Relaxed surfaces of Ta34S4Cs (P4/mmm)

Miller indices refer to the conventional cell with roughly a = 4.7 Å, c = 34.0 Å. A slab's termination, or an adsorbate's site, needn't be the most stable one. Unless it was free, the lattice is the bulk crystal's, which may come from another functional.

A (001) slab (2 Cs, 8 S and 68 Ta atoms), relaxed in r2SCAN:
78
Lattice="6.6224 0 0 0 6.6224 0 0 0 50.3759" pbc="T T F"
Cs 0 0 8.352
S 1.653 1.653 10.949
S 4.97 1.653 10.949
S 1.653 4.97 10.949
S 4.97 4.97 10.949
Ta 3.311 0 12.012
Ta 0 3.311 12.012
Ta 3.311 3.311 11.991
Ta 0 0 12.076
Ta 1.661 1.661 13.68
Ta 4.961 1.661 13.68
Ta 1.661 4.961 13.68
Ta 4.961 4.961 13.68
Ta 0 0 15.275
Ta 3.311 0 15.275
Ta 0 3.311 15.275
Ta 3.311 3.311 15.27
Ta 1.655 1.655 16.951
Ta 4.968 1.655 16.951
Ta 1.655 4.968 16.951
Ta 4.968 4.968 16.951
Ta 0 0 18.595
Ta 3.311 0 18.598
Ta 0 3.311 18.598
Ta 3.311 3.311 18.598
Ta 1.656 1.656 20.233
Ta 4.967 1.656 20.233
Ta 1.656 4.967 20.233
Ta 4.967 4.967 20.233
Ta 0 0 21.888
Ta 3.311 0 21.889
Ta 0 3.311 21.889
Ta 3.311 3.311 21.888
Ta 1.656 1.656 23.537
Ta 4.967 1.656 23.537
Ta 1.656 4.967 23.537
Ta 4.967 4.967 23.537
Ta 0 0 25.189
Ta 3.311 0 25.188
Ta 0 3.311 25.188
Ta 3.311 3.311 25.187
Ta 1.656 1.656 26.839
Ta 4.967 1.656 26.839
Ta 1.656 4.967 26.839
Ta 4.967 4.967 26.839
Ta 0 0 28.488
Ta 3.311 0 28.487
Ta 0 3.311 28.487
Ta 3.311 3.311 28.488
Ta 1.655 1.655 30.143
Ta 4.967 1.655 30.143
Ta 1.655 4.967 30.143
Ta 4.967 4.967 30.143
Ta 0 0 31.778
Ta 3.311 0 31.778
Ta 0 3.311 31.778
Ta 3.311 3.311 31.781
Ta 1.656 1.656 33.424
Ta 4.966 1.656 33.424
Ta 1.656 4.966 33.424
Ta 4.966 4.966 33.424
Ta 0 0 35.105
Ta 3.311 0 35.1
Ta 0 3.311 35.1
Ta 3.311 3.311 35.101
Ta 1.65 1.65 36.696
Ta 4.972 1.65 36.696
Ta 1.65 4.972 36.696
Ta 4.972 4.972 36.696
Ta 3.311 3.311 38.3
Ta 0 0 38.385
Ta 3.311 0 38.364
Ta 0 3.311 38.364
S 1.658 1.658 39.427
S 4.964 1.658 39.427
S 1.658 4.964 39.427
S 4.964 4.964 39.427
Cs 3.311 3.311 42.024

A (100) slab (3 Cs, 12 S and 102 Ta atoms), relaxed in r2SCAN with the first 39 atoms held:
117
Lattice="4.6827 0 0 0 33.9959 0 0 0 28.0868" pbc="T T F"
Ta 0 0 12.873
Ta 2.341 1.652 12.873
Ta 0 3.294 12.873
Ta 2.341 4.953 12.873
Ta 0 6.589 12.873
Ta 2.341 8.242 12.873
Ta 0 9.922 12.873
Ta 2.341 11.512 12.873
Ta 0 13.145 12.873
S 2.341 14.245 12.873
Cs 0 16.998 12.873
S 2.341 19.751 12.873
Ta 0 20.851 12.873
Ta 2.341 22.484 12.873
Ta 0 24.074 12.873
Ta 2.341 25.754 12.873
Ta 0 27.407 12.873
Ta 2.341 29.043 12.873
Ta 0 30.702 12.873
Ta 2.341 32.344 12.873
Ta 2.341 0 15.214
Ta 0 1.652 15.214
Ta 2.341 3.293 15.214
Ta 0 4.953 15.214
Ta 2.341 6.588 15.214
Ta 0 8.242 15.214
Ta 2.341 9.92 15.214
Ta 0 11.512 15.214
Ta 2.341 13.177 15.214
S 0 14.245 15.214
S 0 19.751 15.214
Ta 2.341 20.819 15.214
Ta 0 22.484 15.214
Ta 2.341 24.076 15.214
Ta 0 25.754 15.214
Ta 2.341 27.408 15.214
Ta 0 29.043 15.214
Ta 2.341 30.703 15.214
Ta 0 32.344 15.214
S 2.341 13.816 7.943
S 2.341 20.18 7.943
Cs 0 16.998 8.03
Ta 2.341 11.266 8.182
Ta 2.341 22.73 8.182
Ta 0 0 8.3
Ta 2.341 1.655 8.294
Ta 0 3.261 8.297
Ta 2.341 4.931 8.308
Ta 0 6.549 8.3
Ta 2.341 8.139 8.298
Ta 0 9.819 8.293
Ta 0 12.884 8.344
Ta 0 21.112 8.344
Ta 0 24.177 8.293
Ta 2.341 25.857 8.298
Ta 0 27.447 8.3
Ta 2.341 29.065 8.308
Ta 0 30.735 8.297
Ta 2.341 32.341 8.294
Ta 2.341 0 10.535
Ta 0 1.639 10.541
Ta 2.341 3.287 10.545
Ta 0 4.926 10.543
Ta 0 11.455 10.549
Ta 2.341 13.158 10.496
S 0 14.231 10.515
S 0 19.765 10.515
Ta 2.341 20.838 10.496
Ta 0 22.541 10.549
Ta 0 29.07 10.543
Ta 2.341 30.709 10.545
Ta 0 32.357 10.541
Ta 2.341 6.56 10.565
Ta 0 8.209 10.555
Ta 2.341 9.842 10.562
Ta 2.341 24.154 10.562
Ta 0 25.787 10.555
Ta 2.341 27.436 10.565
Ta 2.341 1.639 17.545
Ta 0 3.284 17.54
Ta 2.341 4.921 17.542
Ta 0 6.553 17.519
Ta 2.341 8.194 17.528
Ta 0 9.825 17.519
Ta 2.341 11.434 17.538
Ta 2.341 22.562 17.538
Ta 0 24.171 17.519
Ta 2.341 25.802 17.528
Ta 0 27.443 17.519
Ta 2.341 29.075 17.542
Ta 0 30.712 17.54
Ta 2.341 32.357 17.545
Ta 0 0 17.553
Ta 0 13.108 17.573
S 2.341 14.206 17.587
S 2.341 19.79 17.587
Ta 0 20.888 17.573
Cs 0 16.998 18.71
Ta 2.341 12.85 19.748
Ta 2.341 21.146 19.748
Ta 2.341 0 19.787
Ta 0 1.655 19.794
Ta 2.341 3.254 19.793
Ta 0 4.921 19.782
Ta 2.341 6.529 19.793
Ta 0 8.109 19.796
Ta 2.341 9.78 19.8
Ta 2.341 24.216 19.8
Ta 0 25.887 19.796
Ta 2.341 27.467 19.793
Ta 0 29.075 19.782
Ta 2.341 30.742 19.793
Ta 0 32.341 19.794
Ta 0 11.212 19.915
Ta 0 22.784 19.915
S 0 13.729 20.14
S 0 20.267 20.14

A (210) slab (5 Cs, 20 S and 170 Ta atoms), relaxed in r2SCAN with the first 78 atoms held:
195
Lattice="10.4709 0 0 0 33.9959 0 0 0 25.8038" pbc="T T F"
Ta 9.424 0 11.331
Ta 4.188 1.652 11.331
Ta 9.424 3.293 11.331
Ta 4.188 4.953 11.331
Ta 9.424 6.588 11.331
Ta 4.188 8.242 11.331
Ta 9.424 9.92 11.331
Ta 4.188 11.512 11.331
Ta 9.424 13.177 11.331
S 4.188 14.245 11.331
S 4.188 19.751 11.331
Ta 9.424 20.819 11.331
Ta 4.188 22.484 11.331
Ta 9.424 24.076 11.331
Ta 4.188 25.754 11.331
Ta 9.424 27.408 11.331
Ta 4.188 29.043 11.331
Ta 9.424 30.703 11.331
Ta 4.188 32.344 11.331
Ta 2.094 0 12.378
Ta 7.33 1.652 12.378
Ta 2.094 3.294 12.378
Ta 7.33 4.953 12.378
Ta 2.094 6.589 12.378
Ta 7.33 8.242 12.378
Ta 2.094 9.922 12.378
Ta 7.33 11.512 12.378
Ta 2.094 13.145 12.378
S 7.33 14.245 12.378
Cs 2.094 16.998 12.378
S 7.33 19.751 12.378
Ta 2.094 20.851 12.378
Ta 7.33 22.484 12.378
Ta 2.094 24.074 12.378
Ta 7.33 25.754 12.378
Ta 2.094 27.407 12.378
Ta 7.33 29.043 12.378
Ta 2.094 30.702 12.378
Ta 7.33 32.344 12.378
Ta 5.235 0 13.425
Ta 0 1.652 13.425
Ta 5.235 3.293 13.425
Ta 0 4.953 13.425
Ta 5.235 6.588 13.425
Ta 0 8.242 13.425
Ta 5.235 9.92 13.425
Ta 0 11.512 13.425
Ta 5.235 13.177 13.425
S 0 14.245 13.425
S 0 19.751 13.425
Ta 5.235 20.819 13.425
Ta 0 22.484 13.425
Ta 5.235 24.076 13.425
Ta 0 25.754 13.425
Ta 5.235 27.408 13.425
Ta 0 29.043 13.425
Ta 5.235 30.703 13.425
Ta 0 32.344 13.425
Ta 8.377 0 14.473
Ta 3.141 1.652 14.473
Ta 8.377 3.294 14.473
Ta 3.141 4.953 14.473
Ta 8.377 6.589 14.473
Ta 3.141 8.242 14.473
Ta 8.377 9.922 14.473
Ta 3.141 11.512 14.473
Ta 8.377 13.145 14.473
S 3.141 14.245 14.473
Cs 8.377 16.998 14.473
S 3.141 19.751 14.473
Ta 8.377 20.851 14.473
Ta 3.141 22.484 14.473
Ta 8.377 24.074 14.473
Ta 3.141 25.754 14.473
Ta 8.377 27.407 14.473
Ta 3.141 29.043 14.473
Ta 8.377 30.702 14.473
Ta 3.141 32.344 14.473
S 5.047 13.696 8.035
S 5.047 20.3 8.035
Ta 0.116 9.799 8.327
Ta 5.465 11.289 8.344
Ta 5.465 22.707 8.344
Ta 0.116 24.197 8.327
Ta 0.066 0 8.444
Ta 5.293 1.652 8.441
Ta 0.07 3.299 8.442
Ta 5.302 4.935 8.435
Ta 0.076 6.578 8.439
Ta 5.369 8.181 8.417
Ta 0.125 12.647 8.376
Cs 10.298 16.998 8.38
Ta 0.125 21.349 8.376
Ta 5.369 25.815 8.417
Ta 0.076 27.418 8.439
Ta 5.302 29.061 8.435
Ta 0.07 30.697 8.442
Ta 5.293 32.344 8.441
Cs 5.637 16.998 9.05
S 8.445 13.946 9.105
S 8.445 20.05 9.105
Ta 3.203 0 9.238
Ta 8.44 1.65 9.235
Ta 3.2 3.303 9.239
Ta 8.437 4.931 9.237
Ta 3.215 6.609 9.235
Ta 8.411 8.183 9.213
Ta 3.23 9.883 9.197
Ta 8.373 11.291 9.189
Ta 8.373 22.705 9.189
Ta 3.23 24.113 9.197
Ta 8.411 25.812 9.213
Ta 3.215 27.387 9.235
Ta 8.437 29.065 9.237
Ta 3.2 30.693 9.239
Ta 8.44 32.346 9.235
Ta 3.078 12.907 9.288
Ta 3.078 21.089 9.288
Ta 6.316 13.119 10.213
S 1.076 14.125 10.242
S 1.076 19.871 10.242
Ta 6.316 20.877 10.213
Ta 6.269 0 10.301
Ta 1.037 1.647 10.302
Ta 6.27 3.295 10.306
Ta 1.041 4.949 10.307
Ta 6.278 6.564 10.323
Ta 1.042 8.237 10.308
Ta 1.042 25.759 10.308
Ta 6.278 27.432 10.323
Ta 1.041 29.047 10.307
Ta 6.27 30.701 10.306
Ta 1.037 32.349 10.302
Ta 6.297 9.826 10.37
Ta 1.046 11.38 10.354
Ta 1.046 22.616 10.354
Ta 6.297 24.17 10.37
Ta 1.035 9.822 15.434
Ta 6.286 11.373 15.449
Ta 6.286 22.623 15.449
Ta 1.035 24.174 15.434
Ta 1.06 0 15.503
Ta 6.293 1.647 15.502
Ta 1.059 3.295 15.497
Ta 6.287 4.947 15.497
Ta 1.05 6.563 15.48
Ta 6.286 8.231 15.494
Ta 6.286 25.765 15.494
Ta 1.05 27.433 15.48
Ta 6.287 29.049 15.497
Ta 1.059 30.701 15.497
Ta 6.293 32.349 15.502
Ta 1.025 13.127 15.596
S 6.251 14.107 15.568
S 6.251 19.889 15.568
Ta 1.025 20.869 15.596
Ta 4.259 12.878 16.516
Ta 4.259 21.118 16.516
Ta 4.125 0 16.566
Ta 9.36 1.65 16.569
Ta 4.129 3.302 16.565
Ta 9.364 4.931 16.568
Ta 4.114 6.61 16.569
Ta 9.388 8.181 16.595
Ta 4.101 9.879 16.61
Ta 9.429 11.27 16.623
Ta 9.429 22.726 16.623
Ta 4.101 24.117 16.61
Ta 9.388 25.815 16.595
Ta 4.114 27.386 16.569
Ta 9.364 29.065 16.568
Ta 4.129 30.694 16.565
Ta 9.36 32.346 16.569
S 9.357 13.905 16.68
S 9.357 20.091 16.68
Cs 3.378 16.998 17.258
Ta 7.263 0 17.361
Ta 2.035 1.653 17.363
Ta 7.26 3.299 17.362
Ta 2.027 4.934 17.37
Ta 7.25 6.573 17.367
Ta 1.954 8.178 17.388
Ta 7.219 12.64 17.425
Ta 7.219 21.356 17.425
Ta 1.954 25.818 17.388
Ta 7.25 27.423 17.367
Ta 2.027 29.061 17.37
Ta 7.26 30.697 17.362
Ta 2.035 32.343 17.363
Ta 7.196 9.782 17.487
Ta 1.853 11.279 17.466
Ta 1.853 22.717 17.466
Ta 7.196 24.214 17.487
S 2.3 13.679 17.775
S 2.3 20.317 17.775

A (101) slab (3 Cs, 12 S and 102 Ta atoms), relaxed in r2SCAN with the first 60 atoms held:
117
Lattice="4.6827 0 0 0 34.3169 0 0 0 31.8649" pbc="T T F"
Cs 0 16.2 12.453
Ta 2.341 33.358 12.453
Ta 0 0.678 12.679
S 2.341 18.927 12.829
Ta 2.341 2.304 12.903
Ta 0 20.017 12.979
Ta 0 3.948 13.129
Ta 2.341 21.635 13.202
Ta 2.341 5.568 13.352
Ta 0 23.21 13.419
Ta 0 7.206 13.578
Ta 2.341 24.874 13.648
Ta 2.341 8.868 13.807
Ta 0 26.512 13.874
Ta 0 10.446 14.024
Ta 2.341 28.132 14.097
Ta 2.341 12.095 14.251
Ta 0 29.776 14.323
S 0 13.153 14.397
Ta 2.341 31.402 14.547
Ta 0 33.039 14.773
Ta 2.341 0.359 14.998
S 0 18.608 15.148
Ta 0 1.985 15.222
Ta 2.341 19.666 15.294
Ta 2.341 3.629 15.449
Ta 0 21.315 15.521
Ta 0 5.249 15.672
Ta 2.341 22.893 15.739
Ta 2.341 6.887 15.897
Ta 0 24.555 15.968
Ta 0 8.551 16.127
Ta 2.341 26.193 16.193
Ta 2.341 10.126 16.344
Ta 0 27.813 16.416
Ta 0 11.744 16.566
Ta 2.341 29.457 16.643
S 2.341 12.834 16.717
Ta 0 31.083 16.867
Cs 0 15.561 17.092
Ta 2.341 32.719 17.092
Ta 0 0.039 17.318
Ta 2.341 1.665 17.542
S 2.341 18.288 17.468
Ta 0 19.378 17.618
Ta 0 3.309 17.768
Ta 2.341 20.996 17.841
Ta 2.341 4.929 17.991
Ta 0 22.571 18.058
Ta 0 6.568 18.217
Ta 2.341 24.235 18.287
Ta 2.341 8.229 18.446
Ta 0 25.873 18.513
Ta 0 9.807 18.663
Ta 2.341 27.493 18.736
Ta 2.341 11.456 18.89
S 0 12.514 19.036
Ta 0 29.137 18.962
Ta 2.341 30.763 19.186
Ta 0 32.4 19.412
S 2.341 20.169 8.014
Ta 0 20.939 8.517
Ta 2.341 22.608 8.578
Ta 0 24 8.885
Ta 2.341 25.645 9.125
Ta 0 27.206 9.346
Ta 2.341 28.796 9.578
Ta 0 30.447 9.794
Ta 2.341 32.034 10.01
Ta 0 33.67 10.244
Ta 2.341 0.995 10.462
S 0 19.338 10.502
Ta 2.341 20.374 10.642
Ta 0 2.596 10.685
Ta 2.341 4.25 10.92
Ta 0 22.044 10.896
Ta 0 5.868 11.134
Ta 2.341 23.633 11.152
Ta 2.341 7.462 11.348
Ta 0 25.248 11.363
Ta 0 9.126 11.569
Ta 2.341 10.579 11.645
Ta 2.341 26.865 11.597
S 2.341 13.124 11.804
Ta 0 28.485 11.795
Ta 0 12.166 12.045
Ta 2.341 30.107 12.019
Ta 0 31.736 12.239
Ta 2.341 34.024 19.627
Ta 0 1.339 19.847
Ta 2.341 19.239 19.816
Ta 2.341 2.963 20.071
S 0 18.292 20.051
Ta 0 20.846 20.218
Ta 0 4.584 20.271
Ta 2.341 22.31 20.297
Ta 2.341 6.209 20.505
Ta 0 23.973 20.518
Ta 0 7.826 20.718
Ta 2.341 25.573 20.733
Ta 0 27.189 20.946
Ta 2.341 9.415 20.954
Ta 0 11.062 21.222
Ta 2.341 28.843 21.179
S 2.341 12.18 21.372
Ta 0 30.447 21.401
Ta 2.341 32.091 21.619
Cs 0 14.95 21.794
Ta 0 33.73 21.854
Ta 2.341 1.004 22.071
Ta 0 2.657 22.29
Ta 2.341 4.25 22.52
Ta 0 5.818 22.739
Ta 2.341 7.476 22.972
Ta 0 8.881 23.279
Ta 2.341 10.533 23.333
S 0 11.353 23.828

A (201) slab (5 Cs, 20 S and 170 Ta atoms), relaxed in r2SCAN with the first 72 atoms held:
195
Lattice="4.6827 0 0 0 68.153 0 0 0 27.87" pbc="T T F"
Ta 2.341 1.326 11.807
Ta 0 35.403 11.807
Ta 0 2.965 11.92
Ta 2.341 37.04 11.92
Ta 2.341 4.619 12.034
Ta 0 38.696 12.034
Ta 0 6.252 12.146
Ta 2.341 40.327 12.146
Ta 2.341 7.901 12.26
Ta 0 41.977 12.26
Ta 0 9.576 12.375
Ta 2.341 43.651 12.375
Ta 2.341 11.163 12.485
Ta 0 45.24 12.485
Ta 0 12.793 12.597
Ta 2.341 46.901 12.599
S 2.341 13.89 12.672
S 0 47.966 12.672
Cs 0 16.636 12.862
S 2.341 19.382 13.051
Ta 0 20.48 13.126
S 0 53.459 13.051
Ta 2.341 54.525 13.124
Ta 2.341 22.109 13.239
Ta 0 56.185 13.239
Ta 0 23.696 13.348
Ta 2.341 57.774 13.348
Ta 2.341 25.371 13.463
Ta 0 59.448 13.463
Ta 0 27.021 13.577
Ta 2.341 61.098 13.577
Ta 2.341 28.653 13.689
Ta 0 62.729 13.689
Ta 0 30.307 13.803
Ta 2.341 64.385 13.803
Ta 2.341 31.946 13.916
Ta 0 66.022 13.916
Ta 0 33.594 14.03
Ta 2.341 67.67 14.03
Ta 0 1.166 14.143
Ta 2.341 35.242 14.143
Ta 2.341 2.803 14.256
Ta 0 36.88 14.256
Ta 0 4.459 14.37
Ta 2.341 38.535 14.37
Ta 2.341 6.09 14.482
Ta 0 40.167 14.482
Ta 0 7.74 14.596
Ta 2.341 41.816 14.596
Ta 2.341 9.413 14.711
Ta 0 43.492 14.711
Ta 0 11.002 14.821
Ta 2.341 45.079 14.821
Ta 2.341 12.663 14.935
Ta 0 46.708 14.933
S 0 13.729 15.008
S 2.341 47.805 15.008
Cs 0 50.552 15.197
S 0 19.222 15.387
S 2.341 53.298 15.387
Ta 2.341 20.287 15.46
Ta 0 54.395 15.462
Ta 0 21.948 15.574
Ta 2.341 56.025 15.574
Ta 2.341 23.537 15.684
Ta 0 57.611 15.684
Ta 0 25.21 15.799
Ta 2.341 59.287 15.799
Ta 2.341 26.861 15.913
Ta 0 60.936 15.913
Ta 0 28.492 16.025
Ta 2.341 62.568 16.025
S 2.341 20.148 8.168
S 0 54.302 8.191
Cs 0 17.159 8.265
Ta 0 21.083 8.625
Ta 2.341 22.691 8.581
Ta 2.341 55.165 8.624
Ta 0 56.809 8.575
Ta 0 24.125 8.787
Ta 2.341 58.231 8.784
Ta 2.341 25.808 8.901
Ta 0 59.907 8.896
Ta 0 27.373 9.021
Ta 2.341 61.465 9.017
Ta 2.341 28.991 9.14
Ta 0 63.075 9.139
Ta 0 30.662 9.248
Ta 2.341 64.746 9.247
Ta 2.341 32.266 9.354
Ta 0 66.345 9.352
Ta 0 33.916 9.466
Ta 2.341 67.995 9.465
Ta 0 1.495 9.574
Ta 2.341 35.569 9.574
Ta 2.341 3.106 9.693
Ta 0 37.181 9.693
Ta 0 4.78 9.814
Ta 2.341 38.852 9.814
Ta 2.341 6.411 9.917
Ta 0 40.483 9.918
Ta 0 8.004 10.01
Ta 2.341 42.073 10.012
Cs 0 50.836 9.98
Ta 2.341 9.687 10.126
Ta 0 11.154 10.107
S 0 13.716 10.099
Ta 0 43.755 10.126
Ta 2.341 45.21 10.106
S 2.341 47.764 10.081
Ta 2.341 12.781 10.395
Ta 0 46.819 10.394
S 0 19.581 10.707
S 2.341 53.668 10.695
Ta 2.341 20.642 10.752
Ta 0 54.764 10.775
Ta 0 22.338 10.931
Ta 2.341 56.429 10.927
Ta 2.341 23.942 11.05
Ta 0 58.031 11.055
Ta 0 25.567 11.154
Ta 2.341 59.657 11.158
Ta 2.341 27.218 11.275
Ta 0 61.299 11.278
Ta 0 28.845 11.367
Ta 2.341 62.927 11.368
Ta 2.341 30.48 11.482
Ta 0 64.561 11.483
Ta 0 32.124 11.592
Ta 2.341 66.202 11.592
Ta 2.341 33.764 11.698
Ta 0 67.842 11.698
Ta 2.341 30.138 16.128
Ta 0 64.216 16.128
Ta 0 31.781 16.238
Ta 2.341 65.859 16.238
Ta 2.341 33.419 16.356
Ta 0 67.498 16.358
Ta 2.341 0.986 16.465
Ta 0 35.059 16.463
Ta 0 2.628 16.576
Ta 2.341 36.698 16.575
Ta 2.341 4.261 16.692
Ta 0 38.331 16.69
Ta 0 5.889 16.781
Ta 2.341 39.958 16.779
Ta 2.341 7.532 16.901
Ta 0 41.593 16.899
Ta 0 9.158 17.005
Ta 2.341 43.217 17
Ta 2.341 10.76 17.132
Ta 0 44.818 17.147
Ta 0 12.425 17.284
Ta 2.341 46.5 17.291
S 2.341 13.522 17.364
S 0 47.536 17.36
Ta 0 20.368 17.666
Ta 2.341 54.436 17.668
Ta 0 23.432 17.933
Ta 2.341 57.518 17.937
S 2.341 19.423 17.979
Ta 2.341 21.976 17.952
Ta 2.341 25.114 18.048
S 0 53.546 17.96
Ta 0 56.072 17.965
Cs 0 16.353 18.082
Ta 0 26.702 18.142
Ta 0 59.2 18.053
Ta 2.341 60.784 18.142
Ta 2.341 28.334 18.243
Ta 0 62.411 18.243
Ta 0 30.007 18.362
Ta 2.341 64.088 18.362
Ta 2.341 31.611 18.478
Ta 0 65.688 18.478
Ta 0 33.261 18.587
Ta 2.341 67.341 18.586
Ta 0 0.841 18.703
Ta 2.341 34.91 18.704
Ta 2.341 2.441 18.811
Ta 0 36.508 18.81
Ta 0 4.113 18.919
Ta 2.341 38.177 18.918
Ta 2.341 5.722 19.043
Ta 0 39.78 19.042
Ta 0 7.281 19.162
Ta 2.341 41.335 19.163
Ta 2.341 8.959 19.274
Ta 0 43.002 19.285
Ta 2.341 12.024 19.435
Ta 0 10.381 19.485
Ta 2.341 44.408 19.496
Ta 0 46.074 19.452
S 0 12.887 19.868
S 2.341 46.879 19.898

A (201) slab (5 Cs, 20 S and 170 Ta atoms), relaxed in r2SCAN with the first 87 atoms held:
195
Lattice="4.6827 0 0 0 68.153 0 0 0 30.0166" pbc="T T F"
Ta 0 12.793 12.408
Ta 2.341 46.901 12.41
S 2.341 13.89 12.483
S 0 47.966 12.483
Cs 0 16.636 12.672
S 2.341 19.382 12.862
Ta 0 20.48 12.937
S 0 53.459 12.862
Ta 2.341 54.525 12.935
Ta 2.341 22.109 13.049
Ta 0 56.185 13.049
Ta 0 23.696 13.159
Ta 2.341 57.774 13.159
Ta 2.341 25.371 13.274
Ta 0 59.448 13.274
Ta 0 27.021 13.388
Ta 2.341 61.098 13.388
Ta 2.341 28.653 13.5
Ta 0 62.729 13.5
Ta 0 30.307 13.614
Ta 2.341 64.385 13.614
Ta 2.341 31.946 13.727
Ta 0 66.022 13.727
Ta 0 33.594 13.84
Ta 2.341 67.67 13.84
Ta 0 1.166 13.954
Ta 2.341 35.242 13.954
Ta 2.341 2.803 14.067
Ta 0 36.88 14.067
Ta 0 4.459 14.181
Ta 2.341 38.535 14.181
Ta 2.341 6.09 14.293
Ta 0 40.167 14.293
Ta 0 7.74 14.407
Ta 2.341 41.816 14.407
Ta 2.341 9.413 14.522
Ta 0 43.492 14.522
Ta 0 11.002 14.631
Ta 2.341 45.079 14.631
Ta 2.341 12.663 14.746
Ta 0 46.708 14.744
S 0 13.729 14.819
S 2.341 47.805 14.819
Cs 0 50.552 15.008
S 0 19.222 15.197
S 2.341 53.298 15.197
Ta 2.341 20.287 15.271
Ta 0 54.395 15.273
Ta 0 21.948 15.385
Ta 2.341 56.025 15.385
Ta 2.341 23.537 15.495
Ta 0 57.611 15.495
Ta 0 25.21 15.61
Ta 2.341 59.287 15.61
Ta 2.341 26.861 15.724
Ta 0 60.936 15.724
Ta 0 28.492 15.836
Ta 2.341 62.568 15.836
Ta 2.341 30.147 15.95
Ta 0 64.223 15.95
Ta 0 31.785 16.063
Ta 2.341 65.861 16.063
Ta 2.341 33.433 16.176
Ta 0 67.509 16.176
Ta 2.341 1.005 16.29
Ta 0 35.081 16.29
Ta 0 2.643 16.403
Ta 2.341 36.719 16.403
Ta 2.341 4.298 16.517
Ta 0 38.374 16.517
Ta 0 5.93 16.629
Ta 2.341 40.005 16.629
Ta 2.341 7.579 16.743
Ta 0 41.656 16.743
Ta 0 9.255 16.858
Ta 2.341 43.329 16.858
Ta 2.341 10.841 16.967
Ta 0 44.918 16.967
Ta 0 12.471 17.079
Ta 2.341 46.579 17.082
S 2.341 13.568 17.155
S 0 47.644 17.155
Cs 0 16.314 17.344
S 2.341 19.061 17.533
S 0 53.137 17.533
Ta 0 20.158 17.609
Ta 2.341 54.203 17.607
S 2.341 20.295 7.972
Ta 0 21.099 8.423
Ta 2.341 22.767 8.371
Ta 0 24.176 8.583
Ta 2.341 25.834 8.711
Ta 0 27.408 8.825
Ta 2.341 29.008 8.947
Ta 0 30.67 9.05
Ta 2.341 32.267 9.158
Ta 0 33.916 9.278
Ta 2.341 35.567 9.385
Ta 0 37.166 9.499
Ta 2.341 38.832 9.626
Ta 0 40.448 9.73
Ta 2.341 42.037 9.838
Ta 2.341 45.164 9.946
S 2.341 47.722 9.898
Ta 0 43.714 9.951
Ta 0 46.769 10.225
Cs 0 50.853 10.172
S 2.341 53.991 10.331
S 0 19.637 10.511
Ta 2.341 20.679 10.582
Ta 0 22.361 10.723
Ta 2.341 56.524 10.697
Ta 0 54.891 10.762
Ta 2.341 23.964 10.868
Ta 0 57.964 10.918
Ta 0 25.59 10.97
Ta 2.341 59.635 11.049
Ta 2.341 27.219 11.093
Ta 0 28.85 11.18
Ta 0 61.252 11.163
Ta 2.341 30.483 11.294
Ta 2.341 62.881 11.279
Ta 0 32.124 11.403
Ta 0 64.546 11.394
Ta 2.341 33.759 11.508
Ta 2.341 66.171 11.501
Ta 0 35.394 11.628
Ta 0 67.823 11.615
Ta 2.341 1.324 11.733
Ta 2.341 37.036 11.744
Ta 0 2.96 11.846
Ta 0 38.671 11.855
Ta 2.341 4.619 11.959
Ta 2.341 40.3 11.988
Ta 0 6.264 12.073
Ta 0 41.947 12.093
Ta 2.341 7.908 12.179
Ta 2.341 43.575 12.215
Ta 0 9.618 12.282
Ta 2.341 11.156 12.306
Ta 0 45.188 12.316
Ta 2.341 21.849 17.702
Ta 0 55.863 17.722
Ta 2.341 57.411 17.737
Ta 0 23.459 17.797
Ta 0 59.115 17.838
Ta 2.341 25.089 17.922
Ta 2.341 60.763 17.944
Ta 0 26.73 18.025
Ta 0 62.408 18.058
Ta 2.341 28.36 18.161
Ta 2.341 64.066 18.173
Ta 0 29.994 18.273
Ta 0 65.699 18.284
Ta 2.341 31.636 18.39
Ta 2.341 67.356 18.4
Ta 0 0.856 18.515
Ta 0 33.271 18.511
Ta 2.341 2.481 18.623
Ta 2.341 34.908 18.615
Ta 0 4.146 18.739
Ta 0 36.55 18.724
Ta 2.341 38.184 18.838
Ta 2.341 5.766 18.855
Ta 0 39.815 18.927
Ta 0 7.382 18.97
Ta 2.341 41.451 19.049
Ta 2.341 9.051 19.1
Ta 0 43.078 19.152
Ta 0 10.476 19.331
Ta 2.341 12.139 19.258
Ta 2.341 44.68 19.28
Ta 0 46.34 19.434
S 2.341 47.458 19.508
S 0 12.983 19.666
Ta 2.341 20.26 19.793
Cs 0 50.264 19.758
S 0 19.37 20.115
Ta 0 21.895 20.08
Ta 2.341 23.334 20.069
Ta 0 25.008 20.181
Ta 2.341 26.592 20.291
Ta 0 28.199 20.392
Ta 2.341 29.865 20.518
Ta 0 31.464 20.63
Ta 2.341 33.118 20.737
Ta 0 34.769 20.859
Ta 2.341 36.366 20.967
Ta 0 38.031 21.072
Ta 2.341 39.634 21.194
Ta 0 41.212 21.306
Ta 2.341 42.88 21.425
Ta 0 44.303 21.636
Ta 2.341 45.954 21.578
S 0 46.805 22.016
